Relaxed structures: Cmcm ZrSi2(001) on Pnma TiSi(110)

4 cells of ZrSi2(001) on 3 of TiSi(110), with [100] along [1-10]; the film is strained by +1.1% and +1.0% in the plane and −0.5% along its normal. The learned potential PET-MAD placed the film on the substrate, for up to three pairs of terminations. DFT then relaxed up to 6 Å on each side of the interface, with the rest of the substrate held and the rest of the film rigid, and the same atoms of each slab alone.

The interface (104 Si, 48 Ti and 28 Zr atoms), relaxed in r2SCAN+rVV10:
180
Lattice="0 7.4433 0 -14.9643 0 0 0 0 38.4" pbc="T T F"
Si -13.129 0.611 6.88
Si -8.141 0.611 6.88
Si -3.152 0.611 6.88
Ti -10.615 0.014 7.497
Ti -5.627 0.014 7.497
Ti -0.639 0.014 7.497
Ti -14.362 2.746 7.998
Ti -9.374 2.746 7.998
Ti -4.386 2.746 7.998
Si -11.831 2.145 8.081
Si -6.843 2.145 8.081
Si -1.855 2.145 8.081
Si -14.331 5.261 8.351
Si -9.343 5.261 8.351
Si -4.355 5.261 8.351
Ti -11.873 4.509 9.009
Ti -6.884 4.509 9.009
Ti -1.896 4.509 9.009
Ti -13.111 7.362 9.408
Ti -8.123 7.362 9.408
Ti -3.135 7.362 9.408
Si -10.696 6.593 9.828
Si -5.708 6.593 9.828
Si -0.72 6.593 9.828
Si -13.149 2.371 10.132
Si -8.161 2.371 10.132
Si -3.172 2.371 10.132
Ti -10.604 1.622 10.506
Ti -5.616 1.622 10.506
Ti -0.628 1.622 10.506
Ti -14.319 4.509 10.947
Ti -9.331 4.509 10.947
Ti -4.343 4.509 10.947
Si -11.732 3.751 11.413
Si -6.744 3.751 11.413
Si -1.756 3.751 11.413
Si -14.239 6.955 11.68
Si -9.251 6.955 11.68
Si -4.263 6.955 11.68
Ti -11.835 6.202 12.1
Ti -6.847 6.202 12.1
Ti -1.859 6.202 12.1
Ti -13.11 1.627 12.552
Ti -8.121 1.627 12.552
Ti -3.133 1.627 12.552
Si -10.698 0.879 12.969
Si -5.71 0.879 12.969
Si -0.722 0.879 12.969
Si -13.192 4.101 13.248
Si -8.204 4.101 13.248
Si -3.216 4.101 13.248
Ti -10.616 3.353 13.665
Ti -5.627 3.353 13.665
Ti -0.639 3.353 13.665
Ti -14.332 6.246 14.115
Ti -9.334 6.237 14.138
Ti -4.361 6.216 14.126
Si -11.753 5.496 14.546
Si -6.779 5.478 14.542
Si -1.774 5.489 14.529
Si -4.246 1.221 14.845
Si -9.249 1.265 14.818
Si -14.252 1.263 14.882
Ti -11.815 0.524 15.298
Ti -6.833 0.477 15.263
Ti -1.84 0.492 15.303
Ti -13.126 3.418 15.748
Ti -8.111 3.403 15.708
Ti -3.114 3.384 15.71
Si -5.69 2.607 16.08
Si -10.669 2.66 16.105
Si -0.72 2.594 16.239
Si -13.197 5.937 16.351
Si -8.179 5.871 16.424
Si -3.179 5.889 16.372
Ti -10.625 5.101 16.781
Ti -5.61 5.102 16.752
Ti -0.638 5.093 16.76
Ti -9.281 0.554 17.249
Ti -4.353 0.456 17.372
Ti -14.292 0.562 17.436
Si -11.771 7.218 17.904
Si -6.769 7.176 17.91
Si -1.756 7.171 17.909
Si -4.272 2.851 17.976
Si -9.353 3.036 18.089
Ti -6.969 2.221 18.194
Si -14.29 2.982 18.223
Ti -11.837 2.325 18.263
Ti -13.164 5.167 18.647
Ti -1.87 2.179 18.686
Ti -3.239 5.105 18.689
Ti -8.217 5.217 18.872
Si -5.812 4.212 19.023
Si -0.788 4.681 19.195
Si -10.717 4.705 19.421
Si -9.885 7.16 19.657
Si -3.038 0.03 20.079
Si -7.379 0.155 20.444
Si -14.804 1.782 20.487
Si -10.436 2.049 20.473
Zr -12.563 0.064 20.622
Zr -5.134 1.883 20.593
Si -2.882 3.718 20.643
Si -7.293 3.66 20.735
Zr -5.213 5.819 20.825
Zr -12.677 3.627 20.899
Si -14.548 5.633 20.892
Si -14.803 0.079 22.395
Zr -9.505 0.093 22.409
Si -4.221 0.125 22.434
Si -7.316 1.879 22.45
Zr -2.019 1.875 22.352
Zr -9.505 3.786 22.399
Si -11.655 5.627 22.374
Zr -2.028 5.643 22.372
Si -11.79 1.841 22.505
Si -14.865 3.748 22.485
Si -4.418 3.772 22.459
Si -7.372 5.659 22.485
Si -7.329 3.769 24.245
Si -2.817 3.762 24.233
Zr -12.634 0.025 24.289
Si -2.772 0.048 24.26
Si -7.328 0.051 24.274
Si -14.808 1.897 24.275
Si -10.257 1.917 24.273
Zr -5.147 1.911 24.282
Zr -12.629 3.775 24.282
Si -14.823 5.625 24.263
Si -10.303 5.638 24.264
Zr -5.146 5.656 24.277
Zr -9.48 0.049 26.097
Si -4.357 0.05 26.097
Si -14.807 0.05 26.099
Si -11.839 1.911 26.097
Si -7.325 1.911 26.099
Zr -1.998 1.91 26.097
Si -14.807 3.772 26.099
Zr -9.48 3.771 26.097
Si -4.357 3.771 26.097
Si -11.839 5.632 26.097
Si -7.325 5.633 26.099
Zr -1.998 5.631 26.097
Zr -12.652 0.048 27.897
Si -7.328 0.046 27.88
Si -2.765 0.049 27.925
Si -14.81 1.906 27.88
Si -10.248 1.91 27.925
Zr -5.17 1.908 27.897
Zr -12.652 3.769 27.897
Si -7.328 3.767 27.88
Si -2.765 3.771 27.925
Si -14.81 5.628 27.88
Si -10.248 5.632 27.925
Zr -5.17 5.63 27.897
Si -4.312 0.049 29.718
Si -11.794 1.91 29.718
Si -4.312 3.771 29.718
Si -11.794 5.631 29.718
Si -14.807 0.049 29.765
Zr -9.502 0.048 29.816
Si -7.324 1.91 29.765
Zr -2.02 1.909 29.816
Si -14.807 3.771 29.765
Zr -9.502 3.769 29.816
Si -7.324 5.632 29.765
Zr -2.02 5.63 29.816
Si -7.221 0.047 31.396
Si -14.703 1.908 31.396
Si -7.221 3.768 31.396
Si -14.703 5.629 31.396
Zr -12.623 0.047 31.46
Zr -5.141 1.908 31.46
Zr -12.623 3.769 31.46
Zr -5.141 5.63 31.46
Si -3.082 0.048 31.72
Si -10.564 1.909 31.72
Si -3.082 3.77 31.72
Si -10.564 5.63 31.72

The strained slab of Cmcm ZrSi2(001) alone (56 Si and 28 Zr atoms), relaxed in r2SCAN+rVV10:
84
Lattice="0 7.4433 0 -14.9643 0 0 0 0 25.6" pbc="T T F"
Si -10.602 1.808 7.204
Si -3.12 3.669 7.204
Si -10.602 5.53 7.204
Si -3.12 7.391 7.204
Si -14.768 1.809 7.439
Zr -5.158 1.808 7.41
Zr -12.64 3.669 7.41
Si -7.286 3.669 7.439
Si -14.768 5.53 7.439
Zr -5.158 5.53 7.41
Zr -12.64 7.391 7.41
Si -7.286 7.391 7.439
Si -7.367 1.809 9.08
Zr -2.09 1.808 9.076
Si -14.849 3.669 9.08
Zr -9.573 3.669 9.076
Si -7.367 5.53 9.08
Zr -2.09 5.53 9.076
Si -14.849 7.391 9.08
Zr -9.573 7.391 9.076
Si -11.888 1.808 9.168
Si -4.406 3.669 9.168
Si -11.888 5.53 9.168
Si -4.406 7.391 9.168
Si -14.854 1.808 10.965
Si -10.331 1.808 10.954
Zr -5.199 1.808 10.992
Zr -12.681 3.669 10.992
Si -7.372 3.669 10.965
Si -2.849 3.669 10.954
Si -14.854 5.53 10.965
Si -10.331 5.53 10.954
Zr -5.199 5.53 10.992
Zr -12.681 7.391 10.992
Si -7.372 7.391 10.965
Si -2.849 7.391 10.954
Si -11.879 1.809 12.801
Si -7.365 1.81 12.802
Zr -2.037 1.808 12.8
Si -14.847 3.67 12.802
Zr -9.519 3.669 12.8
Si -4.397 3.67 12.801
Si -11.879 5.53 12.801
Si -7.365 5.531 12.802
Zr -2.037 5.53 12.8
Si -14.847 7.392 12.802
Zr -9.519 7.391 12.8
Si -4.397 7.391 12.801
Si -14.85 1.805 14.583
Si -10.287 1.808 14.628
Zr -5.21 1.807 14.601
Zr -12.692 3.667 14.601
Si -7.367 3.665 14.583
Si -2.805 3.669 14.628
Si -14.85 5.526 14.583
Si -10.287 5.53 14.628
Zr -5.21 5.528 14.601
Zr -12.692 7.389 14.601
Si -7.367 7.387 14.583
Si -2.805 7.391 14.628
Si -11.834 1.808 16.422
Si -4.352 3.669 16.422
Si -11.834 5.53 16.422
Si -4.352 7.391 16.422
Si -7.364 1.808 16.468
Zr -2.06 1.807 16.519
Si -14.846 3.669 16.468
Zr -9.542 3.668 16.519
Si -7.364 5.53 16.468
Zr -2.06 5.529 16.519
Si -14.846 7.391 16.468
Zr -9.542 7.389 16.519
Si -14.742 1.806 18.1
Si -7.26 3.667 18.1
Si -14.742 5.527 18.1
Si -7.26 7.388 18.1
Zr -5.181 1.806 18.164
Zr -12.663 3.667 18.164
Zr -5.181 5.528 18.164
Zr -12.663 7.389 18.164
Si -10.603 1.807 18.424
Si -3.121 3.668 18.424
Si -10.603 5.529 18.424
Si -3.121 7.389 18.424
